Relaxed point defects in Zr3Pt3Sb4 (I-43d)

Each is one defect in a periodic cell, named by the atoms that it adds and removes. Nearby atoms may have rearranged, and its site needn't be the most stable one. Unless it was free, the lattice is the bulk crystal's, which may come from another functional.

Y in place of one Zr atom (Pt48Sb64YZr47, charge -1), relaxed in r2SCAN:
160
Lattice="9.4469 9.4469 -9.4469 9.4469 9.4469 9.4469 9.4469 -9.4469 -9.4469" pbc="T T T"
Pt 17.702 -0.002 -16.533
Sb 15.68 1.506 -15.678
Sb 22.094 3.208 -15.665
Zr 18.906 2.355 -15.355
Zr 16.529 -1.188 -14.166
Pt 16.537 3.541 -14.176
Zr 14.175 2.358 -12.993
Sb 17.378 1.51 -12.658
Sb 20.392 3.248 -12.642
Pt 12.981 -4.715 -11.815
Pt 15.345 0 -11.809
Pt 12.998 4.717 -11.82
Zr 17.722 4.727 -11.819
Pt 22.445 4.729 -11.801
Sb 17.375 -1.507 -10.953
Sb 20.41 6.235 -10.957
Zr 14.165 -2.361 -10.625
Pt 18.888 2.358 -10.621
Zr 14.157 7.088 -10.621
Zr 23.622 7.089 -10.625
Sb 13.312 0.853 -10.303
Sb 15.024 3.866 -10.306
Pt 16.54 5.89 -9.463
Pt 11.762 8.263 -9.537
Zr 11.819 -5.915 -9.446
Pt 11.805 -1.178 -9.449
Zr 16.532 1.181 -9.446
Zr 21.256 3.538 -9.448
Zr 11.812 3.552 -9.443
Pt 21.259 8.268 -9.447
Sb 10.269 -8.597 -8.623
Sb 10.304 0.854 -8.59
Sb 8.593 3.874 -8.591
Sb 18.044 3.87 -8.594
Sb 19.753 10.298 -8.593
Zr 9.445 -2.361 -8.269
Pt 14.168 2.358 -8.266
Zr 9.457 7.093 -8.265
Zr 18.892 7.08 -8.272
Sb 12.648 6.243 -7.954
Sb 12.656 -3.213 -7.941
Sb 15.68 -1.508 -7.937
Sb 22.107 6.235 -7.94
Sb 15.715 7.905 -7.937
Sb 25.125 7.936 -7.94
Pt 10.625 -4.72 -7.091
Pt 8.266 0 -7.086
Zr 12.988 0.004 -7.086
Pt 17.713 -0.001 -7.087
Pt 10.626 4.721 -7.081
Zr 15.36 4.708 -7.093
Pt 20.08 4.724 -7.088
Y 12.99 9.448 -7.086
Pt 17.724 9.446 -7.087
Zr 22.439 9.451 -7.086
Sb 6.234 1.504 -6.229
Sb 15.681 1.504 -6.234
Sb 12.657 3.217 -6.228
Sb 15.714 10.983 -6.232
Pt 14.168 -2.358 -5.904
Zr 9.446 2.362 -5.901
Zr 18.898 2.363 -5.908
Pt 14.218 6.999 -5.9
Pt 23.615 7.086 -5.906
Zr 18.893 11.814 -5.9
Sb 8.597 -3.873 -5.581
Sb 10.299 -0.853 -5.579
Sb 8.595 5.57 -5.572
Sb 18.045 5.572 -5.578
Sb 19.748 8.595 -5.577
Sb 10.266 8.597 -5.546
Zr 11.82 -3.552 -4.728
Zr 7.083 -1.185 -4.724
Zr 16.524 -1.179 -4.724
Pt 11.803 1.178 -4.723
Pt 7.082 3.538 -4.725
Pt 16.538 3.536 -4.729
Zr 11.826 5.916 -4.725
Zr 21.254 5.91 -4.726
Zr 16.517 8.267 -4.73
Pt 21.256 10.625 -4.726
Pt 16.542 13.003 -4.712
Pt 11.76 10.632 -4.636
Sb 5.585 -3.874 -3.874
Sb 3.869 -0.855 -3.87
Sb 13.308 -0.852 -3.868
Sb 5.574 5.572 -3.875
Sb 13.326 8.58 -3.879
Sb 22.759 8.594 -3.87
Sb 15.03 15.027 -3.865
Sb 15.039 5.553 -3.836
Zr 14.155 11.807 -3.552
Pt 9.451 -2.362 -3.548
Zr 4.715 2.357 -3.53
Zr 14.164 2.362 -3.545
Pt 9.437 7.071 -3.53
Pt 18.89 7.089 -3.544
Sb 7.932 1.508 -3.212
Sb 17.375 1.511 -3.217
Sb 10.953 3.21 -3.213
Sb 20.402 3.219 -3.22
Sb 17.381 10.964 -3.209
Sb 20.409 12.654 -3.213
Pt 5.905 -0.004 -2.367
Zr 10.618 -0.005 -2.359
Pt 15.345 0.002 -2.364
Zr 8.262 4.718 -2.361
Pt 12.983 4.713 -2.356
Zr 17.709 4.736 -2.363
Zr 10.609 9.435 -2.351
Zr 20.065 9.444 -2.363
Pt 15.352 9.453 -2.359
Zr 17.723 14.175 -2.354
Sb 7.934 -1.513 -1.515
Sb 17.379 -1.505 -1.512
Sb 10.955 6.224 -1.502
Sb 20.399 6.233 -1.509
Sb 17.379 7.943 -1.51
Sb 20.393 15.643 -1.53
Pt 9.444 2.357 -1.178
Pt 18.884 2.376 -1.194
Zr 14.162 7.09 -1.193
Pt 18.898 11.808 -1.175
Sb 13.316 0.854 -0.853
Sb 5.587 3.894 -0.887
Sb 13.32 10.303 -0.853
Sb 15.028 13.32 -0.85
Sb 3.882 0.868 -0.845
Sb 15.017 3.874 -0.847
Zr 7.076 1.181 0.009
Zr 16.537 1.189 -0.004
Zr 11.799 3.539 0.003
Pt 7.089 5.911 0.004
Pt 16.527 5.909 0
Pt 11.812 8.267 0.002
Zr 16.538 10.634 0.002
Pt 16.534 15.353 0.001
Sb 18.038 3.878 0.847
Sb 8.594 3.875 0.854
Sb 10.304 10.297 0.855
Pt 4.772 2.45 1.178
Pt 14.168 2.361 1.183
Zr 9.45 7.085 1.184
Pt 14.175 11.809 1.184
Sb 12.664 6.233 1.508
Sb 15.681 7.939 1.506
Zr 5.914 4.732 2.371
Pt 10.633 4.725 2.362
Zr 15.351 4.717 2.362
Zr 12.997 9.451 2.361
Zr 15.351 14.169 2.362
Sb 12.661 3.217 3.217
Sb 12.665 12.666 3.216
Pt 14.175 7.085 3.541
Sb 8.602 5.578 3.869
Sb 10.299 8.598 3.868
Zr 11.817 5.911 4.724
Pt 11.81 10.627 4.719
Pt 9.441 7.091 5.897
Zr 10.609 9.452 7.075

One interstitial H atom (HPt24Sb32Zr24, charge -1), loosely relaxed in r2SCAN:
81
Lattice="-9.4469 -9.4469 0 -9.4469 0 -9.4469 0 -9.4469 -9.4469" pbc="T T T"
Sb -17.995 -18.03 -18.07
Pt -10.614 -9.448 -16.682
Zr -12.982 -14.184 -16.529
Sb -15.675 -15.686 -15.681
Pt -14.237 -11.859 -15.361
Zr -9.432 -7.078 -15.362
Sb -10.275 -13.331 -15.011
Sb -8.611 -10.298 -15.046
Pt -11.793 -15.362 -14.169
Zr -16.529 -13.009 -14.169
Zr -11.828 -10.762 -14.248
H -11.196 -9.07 -14.179
Pt -7.092 -8.265 -14.177
Sb -13.35 -13.361 -13.331
Sb -14.977 -10.29 -13.322
Sb -5.573 -10.299 -13.321
Zr -14.173 -16.539 -12.971
Pt -9.418 -11.818 -12.995
Sb -10.895 -7.903 -12.556
Sb -7.939 -6.227 -12.644
Pt -15.352 -14.18 -11.8
Zr -10.625 -14.153 -11.815
Pt -3.529 -9.451 -11.816
Pt -12.957 -9.419 -11.79
Zr -8.313 -9.408 -11.825
Zr -10.609 -4.701 -11.779
Sb -7.916 -12.657 -10.968
Sb -10.944 -10.951 -10.98
Sb -7.923 -3.199 -10.954
Pt -9.429 -16.519 -10.636
Zr -14.146 -11.8 -10.646
Zr -4.72 -11.797 -10.625
Pt -9.39 -6.995 -10.544
Sb -13.301 -15.02 -10.307
Sb -15.001 -8.573 -10.301
Sb -5.574 -8.58 -10.314
Sb -13.304 -5.583 -10.304
Zr -7.072 -15.335 -9.459
Pt -11.798 -12.978 -9.459
Pt -16.49 -10.623 -9.465
Pt -7.086 -10.615 -9.463
Zr -2.348 -8.242 -9.468
Pt -11.821 -3.532 -9.459
Zr -11.762 -8.236 -9.436
Zr -7.06 -5.859 -9.425
Sb -10.285 -15.009 -8.609
Sb -8.571 -8.583 -8.569
Sb -10.3 -5.531 -8.549
Zr -9.436 -11.794 -8.259
Pt -14.15 -7.082 -8.258
Pt -4.708 -7.072 -8.279
Zr -9.426 -2.351 -8.273
Sb -6.243 -12.673 -7.973
Sb -3.244 -10.97 -7.937
Sb -12.656 -10.948 -7.942
Sb -6.205 -3.209 -7.936
Pt -8.263 -14.176 -7.086
Zr -15.344 -9.444 -7.085
Pt -10.615 -9.448 -7.086
Zr -5.884 -9.436 -7.103
Pt -8.242 -4.715 -7.074
Zr -3.518 -4.733 -7.096
Sb -3.18 -7.951 -6.272
Sb -12.65 -7.942 -6.226
Sb -6.204 -6.234 -6.236
Zr -9.421 -7.082 -5.877
Pt -4.703 -2.365 -5.901
Sb -10.293 -13.321 -5.572
Sb -8.57 -10.304 -5.585
Zr -11.802 -10.632 -4.726
Pt -7.056 -8.268 -4.728
Pt -2.319 -5.944 -4.728
Zr -7.058 -3.538 -4.724
Sb -3.84 -3.892 -3.885
Pt -9.425 -11.802 -3.547
Zr -4.69 -7.099 -3.537
Sb -10.932 -7.945 -3.214
Sb -7.92 -6.233 -3.222
Zr -8.237 -9.459 -2.374
Pt -5.881 -4.726 -2.384
Sb -1.49 -1.51 -1.514

One interstitial H atom (HPt48Sb64Zr48, charge +1), loosely relaxed in r2SCAN:
161
Lattice="9.4469 9.4469 -9.4469 9.4469 9.4469 9.4469 9.4469 -9.4469 -9.4469" pbc="T T T"
Pt 17.716 0.003 -16.537
Sb 15.685 1.507 -15.682
Zr 18.893 2.362 -15.352
Zr 16.532 -1.176 -14.177
Pt 16.532 3.537 -14.17
Sb 13.322 -0.855 -13.313
Sb 15.02 5.565 -13.321
Zr 14.173 2.36 -12.987
Sb 17.382 1.507 -12.659
Sb 20.407 3.217 -12.659
Pt 12.995 -4.726 -11.817
Pt 15.353 -0.005 -11.803
Pt 12.99 4.723 -11.806
Zr 17.717 4.719 -11.811
Pt 22.437 4.729 -11.805
Sb 10.965 -3.219 -10.957
Sb 10.957 6.232 -10.957
Sb 17.387 -1.505 -10.948
Sb 20.405 6.231 -10.947
Zr 14.169 -2.35 -10.621
Pt 18.895 2.363 -10.627
Zr 14.17 7.081 -10.638
Zr 23.616 7.087 -10.621
Sb 13.318 0.85 -10.297
Sb 15.022 3.872 -10.297
Pt 11.813 8.268 -9.455
Zr 11.794 -5.905 -9.444
Pt 11.81 -1.183 -9.447
Zr 16.53 1.192 -9.444
Zr 11.809 3.539 -9.449
Zr 21.256 3.538 -9.447
Pt 16.532 5.902 -9.448
Pt 21.248 8.27 -9.435
Sb 10.297 0.845 -8.598
Sb 18.041 3.872 -8.594
Zr 9.445 -2.366 -8.272
Pt 14.165 2.363 -8.261
Zr 9.45 7.092 -8.274
Zr 18.894 7.081 -8.262
Sb 12.655 -3.211 -7.932
Sb 15.685 -1.512 -7.936
Sb 12.663 6.238 -7.945
Sb 22.107 6.234 -7.933
Sb 15.696 7.926 -7.928
Sb 25.131 7.937 -7.936
Pt 10.624 -4.723 -7.088
Pt 8.266 -0.012 -7.088
Zr 12.988 0.003 -7.08
Pt 17.712 0.006 -7.088
Pt 10.632 4.733 -7.089
Zr 15.348 4.718 -7.087
Pt 20.075 4.723 -7.084
Zr 12.985 9.445 -7.081
Zr 22.451 9.44 -7.08
Pt 17.718 9.453 -7.077
Sb 12.657 -6.227 -6.235
Sb 15.678 1.507 -6.231
Sb 12.655 3.221 -6.227
Sb 15.678 10.953 -6.22
Sb 22.117 12.658 -6.225
Pt 14.169 -2.358 -5.901
Zr 9.462 2.366 -5.947
Zr 18.891 2.362 -5.904
Pt 14.17 7.089 -5.907
Pt 23.624 7.083 -5.9
Zr 18.897 11.807 -5.883
Sb 8.597 -3.881 -5.573
Sb 10.304 -0.854 -5.58
Sb 8.596 5.577 -5.586
Sb 18.041 5.57 -5.573
Sb 10.304 8.608 -5.582
Sb 19.751 8.596 -5.575
Zr 7.081 -1.235 -4.752
Zr 11.812 -3.539 -4.724
Zr 16.53 -1.178 -4.722
Pt 11.792 1.192 -4.718
Pt 7.102 3.529 -4.72
Pt 16.526 3.542 -4.723
Zr 11.817 5.918 -4.727
Zr 21.255 5.908 -4.725
Zr 16.537 8.259 -4.717
Pt 11.812 10.634 -4.723
Pt 21.262 10.623 -4.724
Pt 16.528 12.991 -4.721
Sb 15.024 -3.868 -3.867
Sb 13.309 -0.842 -3.87
Sb 5.583 5.559 -3.879
Sb 15.018 5.573 -3.871
Sb 13.319 8.6 -3.873
Zr 4.717 2.358 -3.558
Pt 9.451 7.101 -3.55
Pt 9.457 -2.368 -3.544
Zr 14.165 2.363 -3.54
Pt 18.898 7.083 -3.542
Zr 14.168 11.811 -3.536
Sb 7.959 1.424 -3.324
Sb 17.376 1.51 -3.212
Sb 10.934 3.214 -3.189
Sb 20.407 3.214 -3.215
Sb 17.382 10.959 -3.211
Sb 20.409 12.656 -3.211
Pt 5.911 0.007 -2.38
Zr 10.627 -0.024 -2.359
Pt 15.344 0.001 -2.358
Pt 12.982 4.716 -2.365
Zr 17.717 4.724 -2.365
Zr 8.259 4.812 -2.414
Pt 15.354 9.445 -2.363
Zr 20.072 9.446 -2.362
Zr 10.629 9.456 -2.364
Zr 17.717 14.172 -2.362
Sb 7.932 -1.518 -1.517
Sb 17.378 -1.506 -1.509
Sb 10.962 6.235 -1.512
Sb 17.385 7.937 -1.511
H 7.679 2.831 -1.272
Pt 9.334 2.374 -1.187
Pt 18.894 2.364 -1.183
Zr 14.172 7.084 -1.189
Pt 18.895 11.808 -1.18
Sb 3.872 0.849 -0.866
Sb 15.019 3.873 -0.855
Sb 13.321 10.296 -0.855
Sb 15.024 13.323 -0.853
Sb 13.313 0.85 -0.843
Sb 5.555 3.894 -0.829
Zr 7.012 1.114 0.043
Zr 16.533 1.187 -0.002
Zr 11.817 3.526 0.005
Pt 7.094 5.9 0.005
Pt 16.531 5.903 -0.005
Pt 11.811 8.267 -0.002
Zr 16.533 10.631 -0.003
Pt 16.532 15.353 0.001
Sb 0.857 0.851 0.848
Sb 10.281 0.861 0.83
Sb 18.045 13.325 0.846
Sb 8.63 3.917 0.921
Sb 18.037 3.873 0.85
Sb 10.303 10.299 0.852
Pt 4.72 2.35 1.183
Pt 14.17 2.361 1.183
Zr 9.46 7.099 1.186
Pt 14.17 11.809 1.177
Sb 12.661 6.228 1.5
Sb 15.678 7.934 1.502
Zr 5.889 4.725 2.371
Pt 10.649 4.738 2.398
Zr 15.35 4.719 2.36
Zr 12.991 9.447 2.357
Zr 15.35 14.166 2.358
Sb 15.68 10.947 3.205
Sb 12.66 12.661 3.211
Pt 14.167 7.077 3.536
Sb 8.591 5.579 3.881
Sb 10.296 8.601 3.87
Zr 11.812 5.918 4.734
Pt 11.808 10.628 4.721
Sb 13.319 8.595 5.569
Pt 9.446 7.093 5.907
Zr 10.618 9.447 7.082

Sn in place of one Sb atom (Pt24Sb31SnZr24, charge +1), loosely relaxed in r2SCAN:
80
Lattice="-9.4469 -9.4469 0 -9.4469 0 -9.4469 0 -9.4469 -9.4469" pbc="T T T"
Sn -18.096 -18.099 -18.087
Zr -12.926 -14.15 -16.579
Pt -10.614 -9.429 -16.504
Sb -16.134 -16.125 -16.13
Pt -14.176 -11.841 -15.358
Zr -9.576 -7.106 -15.252
Sb -10.295 -13.326 -15.01
Sb -8.577 -10.287 -14.993
Pt -11.843 -15.362 -14.195
Zr -11.824 -10.647 -14.158
Zr -16.578 -12.932 -14.149
Pt -7.026 -8.283 -14.096
Sb -13.345 -13.346 -13.344
Sb -15.014 -10.296 -13.334
Sb -5.533 -10.319 -13.305
Pt -9.449 -11.812 -12.98
Zr -14.15 -16.584 -12.92
Sb -7.943 -6.23 -12.687
Sb -10.957 -7.925 -12.632
Pt -15.364 -14.184 -11.848
Zr -10.659 -14.155 -11.823
Zr -8.256 -9.451 -11.793
Pt -12.986 -9.447 -11.827
Pt -3.519 -9.436 -11.779
Zr -10.629 -4.701 -11.796
Sb -7.925 -12.642 -10.963
Sb -10.961 -10.955 -10.957
Sb -7.914 -3.201 -10.942
Pt -9.426 -16.512 -10.611
Zr -14.163 -11.814 -10.645
Zr -4.715 -11.794 -10.617
Pt -9.426 -7.078 -10.624
Sb -13.33 -15.017 -10.301
Sb -14.994 -8.575 -10.282
Sb -5.566 -8.59 -10.274
Sb -13.301 -5.544 -10.316
Zr -7.113 -15.272 -9.577
Pt -11.815 -12.986 -9.459
Zr -7.09 -5.896 -9.46
Pt -16.499 -10.613 -9.429
Pt -7.075 -10.631 -9.439
Zr -11.779 -8.254 -9.445
Zr -2.342 -8.231 -9.421
Pt -11.79 -3.514 -9.44
Sb -10.283 -14.992 -8.583
Sb -8.587 -8.593 -8.59
Sb -10.279 -5.561 -8.6
Pt -4.716 -7.072 -8.254
Pt -14.092 -7.035 -8.278
Zr -9.432 -11.789 -8.25
Zr -9.419 -2.35 -8.218
Sb -6.221 -12.689 -7.934
Sb -12.643 -10.968 -7.929
Sb -3.208 -10.937 -7.914
Sb -6.205 -3.235 -7.945
Zr -15.268 -9.571 -7.106
Pt -10.63 -9.436 -7.093
Zr -5.904 -9.443 -7.087
Pt -8.259 -4.715 -7.086
Zr -3.529 -4.739 -7.082
Pt -8.287 -14.091 -7.035
Sb -12.683 -7.942 -6.23
Sb -3.232 -7.943 -6.214
Sb -6.233 -6.228 -6.229
Zr -9.453 -7.082 -5.892
Pt -4.7 -2.393 -5.892
Sb -8.601 -10.279 -5.569
Sb -10.323 -13.293 -5.538
Zr -11.801 -10.607 -4.715
Pt -7.08 -8.259 -4.727
Pt -2.381 -5.896 -4.708
Zr -7.071 -3.543 -4.737
Sb -3.854 -3.859 -3.851
Pt -9.432 -11.78 -3.515
Zr -4.735 -7.088 -3.524
Sb -10.943 -7.914 -3.203
Sb -7.952 -6.219 -3.232
Pt -5.897 -4.713 -2.391
Zr -8.229 -9.433 -2.347
Sb -1.484 -1.484 -1.482

Sn in place of one Sb atom (Pt48Sb63SnZr48, charge -1), relaxed in r2SCAN:
160
Lattice="9.4469 9.4469 -9.4469 9.4469 9.4469 9.4469 9.4469 -9.4469 -9.4469" pbc="T T T"
Pt 17.698 -0.011 -16.531
Sb 15.679 1.503 -15.676
Zr 18.907 2.34 -15.389
Zr 16.526 -1.193 -14.167
Pt 16.539 3.54 -14.175
Sb 15.032 5.568 -13.324
Zr 14.176 2.353 -13
Sb 17.385 1.509 -12.664
Sb 20.404 3.222 -12.66
Pt 12.989 -4.728 -11.805
Pt 15.349 -0.001 -11.808
Pt 12.998 4.714 -11.818
Zr 17.72 4.725 -11.814
Pt 22.443 4.725 -11.806
Sb 10.957 -3.221 -10.952
Sb 17.38 -1.508 -10.954
Sb 10.965 6.221 -10.965
Sb 20.409 6.231 -10.955
Zr 14.168 -2.367 -10.623
Pt 18.895 2.361 -10.626
Zr 14.175 7.083 -10.638
Zr 23.621 7.092 -10.618
Sb 13.316 0.851 -10.302
Sb 15.025 3.869 -10.304
Pt 11.813 8.249 -9.458
Zr 11.783 -5.945 -9.434
Pt 11.809 -1.18 -9.447
Zr 16.536 1.184 -9.449
Zr 11.804 3.547 -9.448
Zr 21.254 3.54 -9.449
Pt 16.533 5.902 -9.449
Pt 21.255 8.267 -9.446
Sb 10.304 0.851 -8.592
Sb 8.595 3.876 -8.591
Sb 18.037 3.87 -8.594
Sn 10.313 10.307 -8.584
Sb 19.75 10.298 -8.592
Zr 9.446 -2.365 -8.269
Pt 14.168 2.36 -8.269
Zr 9.454 7.119 -8.267
Zr 18.891 7.084 -8.267
Sb 12.668 -3.211 -7.938
Sb 15.684 -1.511 -7.935
Sb 12.662 6.23 -7.939
Sb 22.102 6.233 -7.934
Sb 15.678 7.939 -7.939
Sb 25.122 7.926 -7.932
Pt 10.632 -4.709 -7.091
Pt 8.268 -0.001 -7.087
Zr 12.994 0.002 -7.083
Pt 17.715 0.001 -7.088
Pt 10.627 4.724 -7.081
Zr 15.338 4.724 -7.092
Pt 20.071 4.722 -7.088
Pt 17.715 9.447 -7.087
Zr 22.446 9.45 -7.087
Zr 12.955 9.463 -7.108
Sb 12.654 -6.235 -6.238
Sb 6.234 1.504 -6.23
Sb 15.682 1.509 -6.235
Sb 12.657 3.217 -6.233
Sb 22.105 3.215 -6.232
Sb 15.684 10.951 -6.222
Pt 14.174 -2.359 -5.898
Zr 9.445 2.364 -5.903
Zr 18.893 2.361 -5.897
Pt 14.168 7.089 -5.905
Pt 23.61 7.077 -5.897
Zr 18.893 11.811 -5.902
Sb 8.6 -3.875 -5.579
Sb 10.3 -0.851 -5.576
Sb 8.593 5.573 -5.573
Sb 18.038 5.577 -5.58
Sb 10.289 8.605 -5.583
Sb 19.745 8.595 -5.578
Zr 11.816 -3.543 -4.725
Zr 7.083 -1.189 -4.726
Zr 16.534 -1.174 -4.72
Pt 11.807 1.182 -4.724
Pt 7.084 3.538 -4.722
Pt 16.526 3.55 -4.732
Zr 11.809 5.919 -4.727
Zr 21.252 5.898 -4.718
Zr 16.524 8.267 -4.726
Pt 11.804 10.632 -4.71
Pt 21.254 10.624 -4.727
Pt 16.536 12.994 -4.722
Sb 3.871 -0.854 -3.872
Sb 13.315 -0.849 -3.868
Sb 5.574 5.566 -3.865
Sb 15.02 5.578 -3.874
Sb 13.313 8.6 -3.873
Sb 22.758 8.591 -3.868
Sb 15.032 15.026 -3.865
Pt 9.451 -2.362 -3.543
Zr 4.718 2.357 -3.532
Zr 14.171 2.364 -3.54
Pt 9.446 7.085 -3.539
Pt 18.894 7.087 -3.544
Zr 14.168 11.811 -3.545
Sb 7.936 1.508 -3.213
Sb 17.373 1.516 -3.221
Sb 10.956 3.215 -3.216
Sb 20.403 3.215 -3.218
Sb 17.382 10.961 -3.211
Sb 20.409 12.656 -3.215
Pt 5.908 0 -2.363
Zr 10.626 -0.002 -2.359
Pt 15.35 0 -2.362
Zr 8.264 4.725 -2.361
Pt 12.986 4.726 -2.365
Zr 17.707 4.73 -2.365
Zr 10.622 9.443 -2.364
Zr 20.07 9.44 -2.361
Pt 15.351 9.451 -2.362
Zr 17.725 14.177 -2.357
Sb 7.937 -1.509 -1.511
Sb 17.383 -1.506 -1.509
Sb 10.956 6.23 -1.507
Sb 17.381 7.942 -1.512
Pt 9.447 2.362 -1.179
Pt 18.886 2.365 -1.195
Zr 14.169 7.087 -1.185
Pt 18.897 11.807 -1.179
Sb 13.322 0.854 -0.85
Sb 15.02 3.877 -0.855
Sb 13.319 10.3 -0.853
Sb 15.025 13.319 -0.851
Sb 3.866 0.842 -0.844
Sb 5.572 3.871 -0.848
Zr 7.087 1.182 0.001
Zr 16.571 1.184 0.009
Zr 11.806 3.541 -0.003
Pt 7.084 5.904 0.003
Pt 16.531 5.907 -0.002
Pt 11.811 8.267 -0.001
Zr 16.538 10.634 0.003
Pt 16.532 15.349 -0.002
Sb 18.047 3.866 0.844
Sb 8.591 3.873 0.855
Sb 10.304 10.297 0.854
Pt 4.739 2.357 1.186
Pt 14.171 2.367 1.18
Zr 9.448 7.086 1.183
Pt 14.171 11.808 1.182
Sb 12.661 6.232 1.508
Sb 15.682 7.937 1.506
Zr 5.897 4.717 2.366
Pt 10.629 4.724 2.361
Zr 15.358 4.714 2.359
Zr 12.993 9.448 2.363
Zr 15.35 14.168 2.365
Sb 12.66 3.217 3.213
Pt 14.174 7.082 3.539
Sb 8.597 5.577 3.871
Sb 10.3 8.599 3.873
Zr 11.815 5.91 4.726
Pt 11.812 10.626 4.723
Pt 9.446 7.086 5.903
Zr 10.623 9.45 7.12

Sn in place of one Sb atom (Pt48Sb63SnZr48, atomic moments summing to 0.7 μB), relaxed in r2SCAN:
160
Lattice="9.4469 9.4469 -9.4469 9.4469 9.4469 9.4469 9.4469 -9.4469 -9.4469" pbc="T T T"
Pt 17.709 0.014 -16.518
Sb 15.673 1.511 -15.671
Zr 18.869 2.361 -15.345
Zr 16.528 -1.191 -14.16
Pt 16.531 3.546 -14.165
Sb 15.027 5.576 -13.315
Zr 14.168 2.358 -12.989
Sb 17.38 1.509 -12.654
Sb 20.407 3.21 -12.662
Pt 12.994 -4.718 -11.812
Pt 15.351 -0.002 -11.806
Pt 12.993 4.72 -11.808
Zr 17.719 4.727 -11.808
Pt 22.44 4.72 -11.812
Sb 10.957 -3.212 -10.958
Sb 10.967 6.232 -10.95
Sb 20.41 6.229 -10.956
Zr 14.172 -2.361 -10.625
Pt 18.896 2.36 -10.626
Zr 14.182 7.087 -10.634
Zr 23.619 7.088 -10.623
Sb 13.319 0.851 -10.298
Sb 15.024 3.87 -10.299
Zr 11.808 -5.901 -9.473
Pt 11.811 -1.182 -9.447
Zr 16.536 1.183 -9.443
Zr 11.804 3.539 -9.446
Zr 21.254 3.541 -9.449
Pt 16.535 5.903 -9.449
Pt 11.822 8.259 -9.434
Pt 21.257 8.266 -9.447
Sb 10.304 0.85 -8.592
Sb 8.595 3.878 -8.592
Sb 18.039 3.871 -8.594
Sb 19.751 10.297 -8.593
Zr 9.445 -2.365 -8.267
Pt 14.172 2.36 -8.265
Zr 18.895 7.084 -8.265
Zr 9.453 7.083 -8.248
Sb 12.657 -3.215 -7.935
Sb 15.682 -1.513 -7.933
Sb 12.667 6.224 -7.933
Sb 22.106 6.235 -7.936
Sb 15.686 7.933 -7.939
Sb 25.134 7.937 -7.928
Pt 10.621 -4.727 -7.094
Pt 8.268 -0.002 -7.086
Zr 12.994 0.002 -7.084
Pt 17.715 -0.002 -7.086
Pt 10.633 4.72 -7.08
Zr 15.349 4.717 -7.084
Pt 20.074 4.722 -7.088
Zr 12.999 9.422 -7.086
Pt 17.714 9.446 -7.087
Zr 22.44 9.45 -7.087
Sb 12.64 -6.249 -6.251
Sb 6.239 1.506 -6.233
Sb 15.684 1.505 -6.23
Sb 12.662 3.211 -6.229
Sb 22.109 3.219 -6.236
Sb 15.681 10.953 -6.235
Pt 14.169 -2.365 -5.9
Zr 9.449 2.36 -5.902
Zr 18.895 2.36 -5.902
Pt 14.178 7.082 -5.898
Pt 23.616 7.084 -5.9
Zr 18.893 11.81 -5.902
Sb 8.595 -3.874 -5.576
Sb 10.3 -0.851 -5.575
Sb 8.599 5.572 -5.571
Sb 18.044 5.576 -5.577
Sb 10.294 8.592 -5.582
Sb 19.745 8.598 -5.577
Zr 11.809 -3.548 -4.726
Zr 7.085 -1.184 -4.724
Zr 16.532 -1.181 -4.721
Pt 11.809 1.177 -4.722
Pt 7.086 3.542 -4.724
Pt 16.534 3.545 -4.725
Zr 11.811 5.906 -4.719
Zr 21.256 5.907 -4.725
Zr 16.532 8.267 -4.722
Pt 11.802 10.619 -4.727
Pt 21.253 10.626 -4.723
Pt 16.531 12.99 -4.725
Sb 13.319 -0.851 -3.866
Sb 3.874 -0.847 -3.873
Sb 5.582 5.575 -3.869
Sb 15.028 5.574 -3.864
Sb 13.316 8.594 -3.869
Sb 22.76 8.595 -3.868
Sb 15.027 15.02 -3.869
Zr 14.163 11.805 -3.551
Pt 9.451 -2.365 -3.542
Zr 4.723 2.358 -3.545
Zr 14.173 2.361 -3.541
Pt 9.45 7.083 -3.538
Pt 18.894 7.089 -3.543
Sb 7.939 1.51 -3.214
Sb 17.384 1.52 -3.21
Sb 10.959 3.21 -3.212
Sb 20.407 3.22 -3.221
Sb 17.381 10.961 -3.212
Sb 20.406 12.659 -3.212
Pt 5.909 0.004 -2.363
Zr 10.625 -0.005 -2.359
Pt 15.359 0 -2.359
Zr 8.269 4.725 -2.36
Pt 12.989 4.722 -2.362
Zr 17.711 4.737 -2.36
Zr 10.623 9.44 -2.361
Zr 20.07 9.445 -2.359
Pt 15.351 9.45 -2.363
Zr 17.719 14.173 -2.358
Sb 7.938 -1.506 -1.51
Sb 17.389 -1.503 -1.503
Sb 10.959 6.229 -1.505
Sb 7.937 7.938 -1.506
Sb 17.382 7.942 -1.508
Pt 9.448 2.361 -1.178
Pt 18.903 2.37 -1.186
Zr 14.17 7.087 -1.179
Pt 18.894 11.809 -1.178
Sb 3.867 0.844 -0.853
Sb 13.324 0.851 -0.85
Sb 5.574 3.874 -0.854
Sb 13.32 10.299 -0.852
Sb 15.025 13.322 -0.852
Sb 15.019 3.878 -0.849
Zr 7.09 1.183 -0.001
Zr 16.534 1.2 0.01
Zr 11.804 3.542 0.003
Pt 7.083 5.902 0.001
Pt 16.53 5.907 0.004
Pt 11.81 8.267 -0.001
Zr 16.539 10.632 0.001
Pt 16.533 15.356 -0.002
Sn 0.811 0.808 0.807
Sb 18.036 3.865 0.847
Sb 8.593 3.873 0.855
Sb 10.304 10.297 0.855
Pt 4.722 2.356 1.174
Pt 14.166 2.367 1.185
Zr 9.446 7.085 1.183
Pt 14.174 11.809 1.18
Sb 12.658 6.236 1.512
Sb 15.681 7.939 1.51
Zr 5.894 4.715 2.36
Pt 10.626 4.727 2.363
Zr 15.345 4.719 2.361
Zr 12.994 9.451 2.362
Zr 15.349 14.17 2.363
Sb 12.653 3.219 3.219
Pt 14.172 7.084 3.543
Sb 8.596 5.577 3.875
Sb 10.3 8.597 3.876
Zr 11.814 5.91 4.729
Pt 11.812 10.631 4.718
Pt 9.447 7.086 5.914
Zr 10.643 9.452 7.087
